Relaxed structures: Cmcm Fe3Al2Si4(010) on Fm-3m Al(111)

4 cells of Fe3Al2Si4(010) on 21 of Al(111), with [201] along [5-3-2]; the film is strained by +0.9% and −1.2% in the plane and +0.0% along its normal. The learned potential PET-MAD placed the film on the substrate, for up to three pairs of terminations. DFT then relaxed up to 6 Å on each side of the interface, with the rest of the substrate held and the rest of the film rigid, and the same atoms of each slab alone.

The interface (158 Al, 48 Fe and 64 Si atoms), relaxed in r2SCAN+rVV10:
270
Lattice="-9.8444 7.3076 0 -9.8444 -7.3076 0 0 0 38.4" pbc="T T F"
Al -12.659 -4.069 6.847
Al -9.846 -4.069 6.847
Al -7.034 -4.069 6.847
Al -16.878 -1.633 6.847
Al -14.065 -1.633 6.847
Al -11.253 -1.633 6.847
Al -8.44 -1.633 6.847
Al -5.627 -1.633 6.847
Al -2.814 -1.633 6.847
Al -18.284 0.803 6.847
Al -15.472 0.803 6.847
Al -12.659 0.803 6.847
Al -9.846 0.803 6.847
Al -7.034 0.803 6.847
Al -4.221 0.803 6.847
Al -1.408 0.803 6.847
Al -14.065 3.239 6.847
Al -11.252 3.239 6.847
Al -8.44 3.239 6.847
Al -5.627 3.239 6.847
Al -9.846 5.675 6.847
Al -9.843 -5.688 9.166
Al -14.062 -3.252 9.166
Al -11.249 -3.252 9.166
Al -8.437 -3.252 9.166
Al -5.624 -3.252 9.166
Al -18.281 -0.816 9.166
Al -15.468 -0.816 9.166
Al -12.655 -0.816 9.166
Al -9.843 -0.816 9.166
Al -7.03 -0.816 9.166
Al -4.217 -0.816 9.166
Al -1.405 -0.816 9.166
Al -16.875 1.62 9.166
Al -14.062 1.62 9.166
Al -11.249 1.62 9.166
Al -8.437 1.62 9.166
Al -5.624 1.62 9.166
Al -2.811 1.62 9.166
Al -12.655 4.056 9.166
Al -9.843 4.056 9.166
Al -7.03 4.056 9.166
Al -11.251 -4.872 11.462
Al -8.438 -4.872 11.462
Al -15.47 -2.436 11.462
Al -12.657 -2.436 11.462
Al -9.844 -2.436 11.462
Al -7.032 -2.436 11.462
Al -4.219 -2.436 11.462
Al -16.876 0 11.462
Al -14.063 0 11.462
Al -11.251 0 11.462
Al -8.438 0 11.462
Al -5.625 0 11.462
Al -2.813 0 11.462
Al 0 0 11.462
Al -15.47 2.436 11.462
Al -12.657 2.436 11.462
Al -9.844 2.436 11.462
Al -7.032 2.436 11.462
Al -4.219 2.436 11.462
Al -11.251 4.872 11.462
Al -8.438 4.872 11.462
Al -12.657 -4.06 13.759
Al -9.844 -4.06 13.759
Al -7.032 -4.06 13.759
Al -16.876 -1.624 13.759
Al -14.063 -1.624 13.759
Al -11.251 -1.624 13.759
Al -8.438 -1.624 13.759
Al -5.625 -1.624 13.759
Al -2.813 -1.624 13.759
Al -18.282 0.812 13.759
Al -15.47 0.812 13.759
Al -12.657 0.812 13.759
Al -9.844 0.812 13.759
Al -7.032 0.812 13.759
Al -4.219 0.812 13.759
Al -1.406 0.812 13.759
Al -14.063 3.248 13.759
Al -11.251 3.248 13.759
Al -8.438 3.248 13.759
Al -5.625 3.248 13.759
Al -9.844 5.684 13.759
Al -9.835 -5.679 16.013
Al -8.408 -3.28 16.029
Al -14.145 -3.186 15.971
Al -12.726 -0.827 16.034
Al -9.776 -0.839 16.02
Al -4.196 -0.772 16.033
Al -16.908 1.644 16.026
Al -11.324 1.575 16.029
Al -9.864 3.956 16.001
Al -5.613 -3.26 16.064
Al -11.27 -3.191 16.103
Al -18.292 -0.863 16.114
Al -15.529 -0.807 16.072
Al -6.99 -0.785 16.103
Al -14.144 1.606 16.066
Al -8.414 1.59 16.142
Al -2.8 1.689 16.101
Al -7.1 4.03 16.111
Al -12.662 4.073 16.061
Al -1.399 -0.83 16.189
Al -5.634 1.637 16.186
Al -11.255 -0.617 18.212
Al -10.918 -4.726 18.313
Al -13.528 -3.983 18.336
Al -6.951 -2.608 18.34
Al -4.237 -2.235 18.326
Al -4.003 0.565 18.34
Al -10.201 2.106 18.342
Al -13.024 2.571 18.331
Al -9.682 -7.035 18.355
Al -9.55 -2.516 18.387
Al -15.795 -2.437 18.401
Al -13.993 -0.124 18.387
Al -16.671 0.45 18.373
Al -10.025 4.916 18.386
Al -8.389 -0.005 18.466
Al -8.34 -4.769 19.53
Al -5.732 2.235 19.628
Al -15.459 2.653 19.552
Al -8.197 3.194 19.62
Si -11.886 -2.723 19.756
Al -17.92 -1.306 19.838
Al -5.93 -0.648 19.774
Si -1.987 0.795 19.814
Si -12.03 4.553 19.784
Si -11.991 0.918 19.91
Si -7.139 -2.759 20.934
Si -7.606 0.871 20.878
Al -13.484 -0.981 20.982
Al -3.53 -0.958 21.008
Al -10.418 -0.926 20.988
Si -16.653 0.763 20.965
Si -6.369 4.534 20.965
Al -10.488 6.324 21.026
Al -13.334 -4.615 21.075
Al -10.556 -4.607 21.091
Al -13.316 2.72 21.143
Al -10.487 2.719 21.065
Fe -8.237 -4.644 22.103
Fe -11.933 -2.761 22.094
Fe -2.086 0.854 22.149
Fe -15.62 2.71 22.125
Fe -11.927 4.531 22.14
Fe -8.241 -0.96 22.229
Fe -5.79 -0.977 22.198
Fe -18.072 -0.937 22.234
Fe -11.928 0.865 22.16
Fe -8.241 2.705 22.175
Fe -5.756 2.678 22.185
Fe -15.623 -0.964 22.286
Si -9.597 -2.775 22.538
Si -9.613 -6.457 22.561
Si -14.227 -2.787 22.608
Si -4.417 -2.76 22.568
Si -4.403 0.848 22.561
Si -14.261 0.852 22.572
Si -9.617 0.871 22.598
Si -9.602 4.54 22.576
Si -6.965 0.867 23.24
Si -7 -2.788 23.306
Si -16.869 0.875 23.325
Si -7.056 4.519 23.284
Si -11.927 -4.605 23.501
Si -11.929 -0.962 23.505
Si -2.09 -0.96 23.512
Si -11.921 2.7 23.517
Si -9.329 -4.612 24.208
Si -9.342 -0.963 24.248
Si -14.529 2.698 24.219
Si -9.34 2.696 24.244
Si -4.667 2.686 24.243
Si -14.505 -0.957 24.278
Si -4.676 -0.957 24.252
Si -9.352 6.355 24.266
Fe -10.713 -6.428 24.606
Fe -7.01 -4.608 24.622
Fe -13.131 -2.79 24.62
Fe -10.708 -2.793 24.593
Fe -7.004 -0.947 24.642
Fe -13.149 0.878 24.615
Fe -10.716 0.867 24.619
Fe -3.3 0.866 24.609
Fe -7.006 2.687 24.623
Fe -13.151 4.521 24.603
Fe -10.716 4.521 24.611
Fe -16.859 -0.965 24.656
Al -15.462 -2.795 25.723
Al -8.406 -2.789 25.721
Al -5.614 -2.786 25.725
Al -18.251 0.877 25.729
Al -15.457 0.877 25.728
Al -8.403 0.868 25.721
Al -5.615 0.869 25.728
Al -8.403 4.521 25.731
Si -11.931 -4.613 25.901
Si -11.931 -0.959 25.901
Si -2.087 -0.959 25.901
Si -11.931 2.695 25.901
Si -7.006 -4.613 26.954
Si -16.851 -0.959 26.954
Si -7.006 -0.959 26.954
Si -7.006 2.695 26.954
Al -10.563 -6.44 27.156
Al -13.304 -2.785 27.157
Al -10.563 -2.786 27.156
Al -13.304 0.869 27.157
Al -10.563 0.868 27.156
Al -3.459 0.869 27.157
Al -13.304 4.523 27.157
Al -10.563 4.522 27.156
Fe -11.935 -4.614 28.205
Fe -15.624 -2.783 28.22
Fe -8.243 -2.784 28.218
Fe -5.779 -2.783 28.22
Fe -11.935 -0.961 28.205
Fe -2.091 -0.961 28.205
Fe -18.087 0.869 28.218
Fe -15.624 0.871 28.22
Fe -8.243 0.869 28.218
Fe -5.779 0.871 28.22
Fe -11.935 2.693 28.205
Fe -8.243 4.523 28.218
Si -9.614 -4.611 28.601
Si -14.251 -0.956 28.607
Si -9.614 -0.957 28.601
Si -4.407 -0.956 28.607
Si -14.251 2.698 28.607
Si -9.614 2.697 28.601
Si -4.407 2.698 28.607
Si -9.614 6.351 28.601
Si -7.013 -4.609 29.274
Si -16.857 -0.956 29.274
Si -7.013 -0.956 29.274
Si -7.013 2.698 29.274
Si -11.936 -2.785 29.834
Si -11.936 0.869 29.834
Si -2.092 0.869 29.834
Si -11.936 4.523 29.834
Si -9.353 -6.435 30.306
Si -14.518 -2.783 30.313
Si -9.353 -2.782 30.306
Si -4.673 -2.783 30.313
Si -14.518 0.871 30.313
Si -9.353 0.872 30.306
Si -4.673 0.871 30.313
Si -9.353 4.526 30.306
Fe -13.203 -4.61 30.598
Fe -10.659 -4.609 30.592
Fe -7.012 -2.781 30.615
Fe -13.203 -0.956 30.598
Fe -10.659 -0.955 30.592
Fe -3.359 -0.956 30.598
Fe -16.857 0.872 30.615
Fe -7.012 0.872 30.615
Fe -13.203 2.698 30.598
Fe -10.659 2.699 30.592
Fe -7.012 4.526 30.615
Fe -10.659 6.353 30.592
Al -8.349 -4.606 31.64
Al -18.193 -0.952 31.64
Al -15.523 -0.955 31.641
Al -8.349 -0.952 31.64
Al -5.678 -0.955 31.641
Al -15.523 2.699 31.641
Al -8.349 2.701 31.64
Al -5.678 2.699 31.641

The strained slab of Cmcm Fe3Al2Si4(010) alone (32 Al, 48 Fe and 64 Si atoms), relaxed in r2SCAN+rVV10:
144
Lattice="-9.8444 7.3076 0 -9.8444 -7.3076 0 0 0 25.6" pbc="T T F"
Si -11.982 -2.786 6.808
Si -11.923 0.867 6.809
Si -2.078 0.868 6.808
Si -11.982 4.52 6.808
Al -13.365 -4.619 7.979
Al -10.54 -4.608 7.98
Al -13.365 -0.955 7.979
Al -10.54 -0.965 7.98
Al -3.521 -0.954 7.979
Al -13.365 2.689 7.98
Al -10.54 2.7 7.979
Al -10.541 6.343 7.98
Si -6.526 -2.786 8.058
Si -17.38 0.867 8.056
Si -7.533 0.868 8.058
Si -6.527 4.52 8.058
Fe -8.263 -4.541 9.213
Fe -18.108 -1.032 9.213
Fe -8.263 -1.031 9.213
Fe -15.642 -0.888 9.213
Fe -5.798 -0.887 9.213
Fe -15.642 2.623 9.213
Fe -5.798 2.621 9.213
Fe -8.263 2.767 9.213
Fe -11.997 -2.787 9.268
Fe -11.908 0.867 9.268
Fe -2.063 0.867 9.268
Fe -11.997 4.521 9.268
Si -9.614 -6.44 9.556
Si -14.291 -2.787 9.555
Si -9.714 -2.786 9.557
Si -4.447 -2.786 9.555
Si -14.191 0.867 9.556
Si -9.614 0.868 9.555
Si -4.346 0.867 9.556
Si -9.714 4.521 9.557
Si -7.066 -2.786 10.363
Si -16.839 0.868 10.361
Si -6.995 0.867 10.363
Si -7.066 4.521 10.364
Si -11.953 -4.613 10.545
Si -11.953 -0.96 10.545
Si -2.108 -0.96 10.545
Si -11.953 2.694 10.545
Si -9.348 -4.6 11.248
Si -9.348 -0.972 11.248
Si -14.557 -0.947 11.247
Si -4.713 -0.947 11.247
Si -14.557 2.681 11.247
Si -9.348 2.707 11.248
Si -4.713 2.681 11.247
Si -9.348 6.335 11.248
Fe -10.695 -6.44 11.636
Fe -13.211 -2.787 11.635
Fe -10.695 0.867 11.635
Fe -13.211 4.521 11.635
Fe -7.03 -4.614 11.674
Fe -10.747 -2.787 11.654
Fe -16.874 -0.959 11.674
Fe -7.03 -0.959 11.674
Fe -13.158 0.867 11.654
Fe -3.313 0.867 11.654
Fe -7.03 2.694 11.674
Fe -10.747 4.521 11.654
Al -15.47 -2.786 12.748
Al -5.625 -2.786 12.748
Al -18.279 0.867 12.749
Al -8.435 0.867 12.749
Al -8.438 -2.787 12.766
Al -15.466 0.867 12.765
Al -5.622 0.867 12.765
Al -8.438 4.521 12.766
Si -11.951 -4.614 12.934
Si -11.951 -0.96 12.934
Si -2.107 -0.96 12.934
Si -11.951 2.694 12.934
Si -7.027 -4.614 13.988
Si -16.871 -0.96 13.988
Si -7.027 -0.96 13.988
Si -7.027 2.694 13.988
Al -10.583 -6.441 14.189
Al -13.324 -2.786 14.19
Al -10.583 -2.787 14.189
Al -13.324 0.867 14.19
Al -10.583 0.867 14.189
Al -3.479 0.867 14.19
Al -13.324 4.521 14.19
Al -10.583 4.521 14.189
Fe -11.955 -4.616 15.238
Fe -11.955 -0.962 15.238
Fe -2.111 -0.962 15.238
Fe -11.955 2.692 15.238
Fe -15.644 -2.784 15.253
Fe -8.263 -2.786 15.251
Fe -5.8 -2.784 15.253
Fe -18.108 0.868 15.251
Fe -15.644 0.87 15.253
Fe -8.263 0.868 15.251
Fe -5.8 0.87 15.253
Fe -8.263 4.522 15.251
Si -9.635 -4.612 15.634
Si -14.271 -0.957 15.64
Si -9.635 -0.958 15.634
Si -4.427 -0.957 15.64
Si -14.271 2.696 15.64
Si -9.635 2.696 15.634
Si -4.427 2.696 15.64
Si -9.635 6.349 15.634
Si -7.033 -4.611 16.307
Si -16.877 -0.957 16.307
Si -7.033 -0.957 16.307
Si -7.033 2.697 16.307
Si -11.956 -2.787 16.868
Si -11.956 0.867 16.868
Si -2.112 0.867 16.868
Si -11.956 4.521 16.868
Si -9.373 -6.437 17.339
Si -14.538 -2.784 17.346
Si -9.373 -2.783 17.339
Si -4.694 -2.784 17.346
Si -14.538 0.87 17.346
Si -9.373 0.871 17.339
Si -4.694 0.869 17.346
Si -9.373 4.525 17.339
Fe -13.223 -4.612 17.631
Fe -10.679 -4.61 17.625
Fe -7.032 -2.783 17.648
Fe -13.223 -0.958 17.631
Fe -10.679 -0.956 17.625
Fe -3.379 -0.958 17.631
Fe -16.877 0.871 17.648
Fe -7.032 0.871 17.648
Fe -13.223 2.696 17.631
Fe -10.679 2.698 17.625
Fe -7.032 4.525 17.648
Fe -10.679 6.351 17.625
Al -8.369 -4.608 18.673
Al -18.213 -0.954 18.673
Al -15.543 -0.956 18.674
Al -8.369 -0.954 18.673
Al -5.698 -0.956 18.674
Al -15.543 2.698 18.674
Al -8.369 2.7 18.673
Al -5.698 2.698 18.674
